Relaxed surfaces of Hf4NbTaAl2 (Amm2)

Miller indices refer to the conventional cell with roughly a = 4.9 Å, b = 6.4 Å, c = 9.9 Å. A slab's termination, or an adsorbate's site, needn't be the most stable one. Unless it was free, the lattice is the bulk crystal's, which may come from another functional.

A (011) slab (6 Al, 12 Hf, 3 Nb and 3 Ta atoms), relaxed in r2SCAN with the first 8 atoms held:
24
Lattice="4.8856 0 0 0 5.8931 0 0 0 29.5756" pbc="T T F"
Hf 2.443 4.227 12.853
Al 2.443 1.355 12.984
Hf 0 0.016 13.934
Nb 0 3.017 14.048
Hf 2.443 2.438 15.647
Ta 2.443 5.371 15.556
Al 0 1.096 16.592
Hf 0 4.123 16.722
Hf 2.443 1.743 7.523
Al 2.443 4.726 7.739
Hf 0 3.477 8.537
Nb 0 0.653 8.744
Ta 2.443 2.895 10.164
Hf 2.443 0.013 10.288
Al 0 4.514 11.216
Hf 0 1.652 11.397
Hf 2.443 0.808 18.179
Al 2.443 3.834 18.363
Hf 0 2.441 19.281
Nb 0 5.493 19.446
Ta 2.443 1.871 20.846
Hf 2.443 4.89 21.047
Al 0 3.606 21.839
Hf 0 0.719 22.046

A (001) slab (6 Al, 12 Hf, 3 Nb and 3 Ta atoms), relaxed in r2SCAN with the first 8 atoms held:
24
Lattice="4.8856 0 0 0 6.357 0 0 0 28.1597" pbc="T T F"
Al 0 3.179 12.462
Nb 0 0 12.708
Hf 2.443 1.659 13.083
Hf 2.443 4.698 13.083
Hf 0 1.655 15.082
Hf 0 4.702 15.082
Ta 2.443 0 15.504
Al 2.443 3.179 15.697
Al 0 0 7.493
Nb 0 3.179 7.866
Hf 2.443 1.538 8.112
Hf 2.443 4.819 8.112
Hf 0 1.519 10.138
Hf 0 4.838 10.138
Ta 2.443 3.179 10.536
Al 2.443 0 10.7
Al 0 0 17.464
Nb 0 3.179 17.677
Hf 2.443 1.515 18.019
Hf 2.443 4.842 18.019
Hf 0 1.54 20.071
Hf 0 4.817 20.071
Ta 2.443 3.179 20.265
Al 2.443 0 20.672

A (100) slab (6 Al, 12 Hf, 3 Nb and 3 Ta atoms), relaxed in r2SCAN with the first 8 atoms held:
24
Lattice="5.8931 0 0 -2.4644 5.3531 0 0 0 27.214" pbc="T T F"
Hf -0.027 1.822 12.386
Ta 2.907 1.913 12.386
Al -1.109 4.485 12.386
Hf 1.763 4.615 12.386
Hf 1.659 0.746 14.828
Al 4.524 0.877 14.828
Nb 0.553 3.421 14.828
Hf 3.445 3.534 14.828
Hf 0.079 1.801 7.499
Al -1.076 4.464 7.492
Hf 1.826 4.528 7.499
Ta 3.047 1.823 7.676
Hf 1.69 0.735 9.93
Al 4.561 0.853 9.916
Nb 0.574 3.407 9.907
Hf 3.468 3.511 9.93
Hf -0.04 1.846 17.292
Ta 2.88 1.93 17.307
Al -1.139 4.504 17.295
Hf 1.735 4.618 17.292
Nb 0.368 3.539 19.546
Hf 1.611 0.818 19.69
Al 4.504 0.89 19.725
Hf 3.36 3.547 19.69

A (122) slab (10 Al, 20 Hf, 5 Nb and 5 Ta atoms), relaxed in r2SCAN with the first 8 atoms held:
40
Lattice="5.8931 0 0 2.4644 11.1414 0 0 0 24.7459" pbc="T T F"
Hf 5.877 3.411 12.211
Al 7.262 8.991 12.195
Nb 2.876 3.356 12.311
Hf 4.234 8.928 12.309
Hf 1.666 6.073 12.437
Hf 3.455 0.446 12.54
Ta 0.522 0.489 12.46
Al 4.538 6.01 12.551
Hf 2.604 5.896 7.544
Hf 4.252 0.331 7.6
Al 1.388 0.531 7.569
Hf 4.183 8.698 7.746
Nb 5.44 5.975 7.773
Hf 5.818 3.026 7.855
Al 7.12 8.488 7.89
Ta 2.976 2.939 7.974
Al 1.353 4.741 9.817
Hf 2.418 10.276 9.835
Nb 5.319 10.271 9.859
Hf 4.237 4.646 9.991
Hf 1.612 1.836 10.146
Ta 3.026 7.338 10.052
Al 4.498 1.719 10.167
Hf 5.912 7.312 10.2
Hf 5.884 7.678 14.54
Hf 1.824 2.028 14.613
Al 4.83 2.142 14.579
Nb 2.854 7.652 14.714
Hf 7.542 10.349 14.761
Hf 3.48 4.723 14.911
Ta 6.434 4.709 14.91
Al 4.544 10.258 14.927
Nb 0.432 0.921 16.786
Hf 3.503 0.832 16.895
Al 4.686 6.511 16.863
Hf 1.715 6.327 17.009
Ta 6.315 9.018 16.968
Al 2.035 3.351 17.168
Hf 5.053 3.532 17.155
Hf 3.287 9.092 17.212

A (104) slab (10 Al, 20 Hf, 5 Nb and 5 Ta atoms), relaxed in r2SCAN with the first 16 atoms held:
40
Lattice="6.357 0 0 -3.1785 10.9591 0 0 0 24.6752" pbc="T T F"
Al 0 0.736 10.319
Hf -1.655 6.153 10.443
Hf 1.655 6.153 10.443
Nb 3.179 0.625 10.538
Ta 0 8.14 11.925
Hf 1.52 2.633 11.979
Hf 4.837 2.633 11.979
Al 3.179 8.052 12.097
Al 0 5.092 12.532
Hf -1.655 10.509 12.655
Hf 1.655 10.509 12.655
Nb 3.179 4.981 12.751
Ta 3.179 1.537 14.137
Hf -1.52 6.989 14.191
Hf 1.52 6.989 14.191
Al 0 1.449 14.31
Hf 1.649 4.961 7.655
Hf 4.708 4.961 7.655
Ta 3.179 10.348 7.712
Al 0 10.399 7.699
Al 3.179 7.394 8.048
Hf 1.569 1.779 8.215
Hf 4.788 1.779 8.215
Nb 0 7.277 8.324
Ta 0 3.817 9.689
Al 3.179 3.671 9.829
Hf -1.659 9.232 9.755
Hf 1.659 9.232 9.755
Al 0 9.467 14.799
Hf 1.517 3.911 14.884
Hf 4.84 3.911 14.884
Nb 3.179 9.309 14.983
Ta 3.179 5.859 16.307
Hf 1.582 0.409 16.406
Hf 4.775 0.409 16.406
Al 0 5.757 16.583
Nb 0 2.806 16.939
Al 3.179 2.765 16.929
Hf -1.538 8.179 16.984
Hf 1.538 8.179 16.984
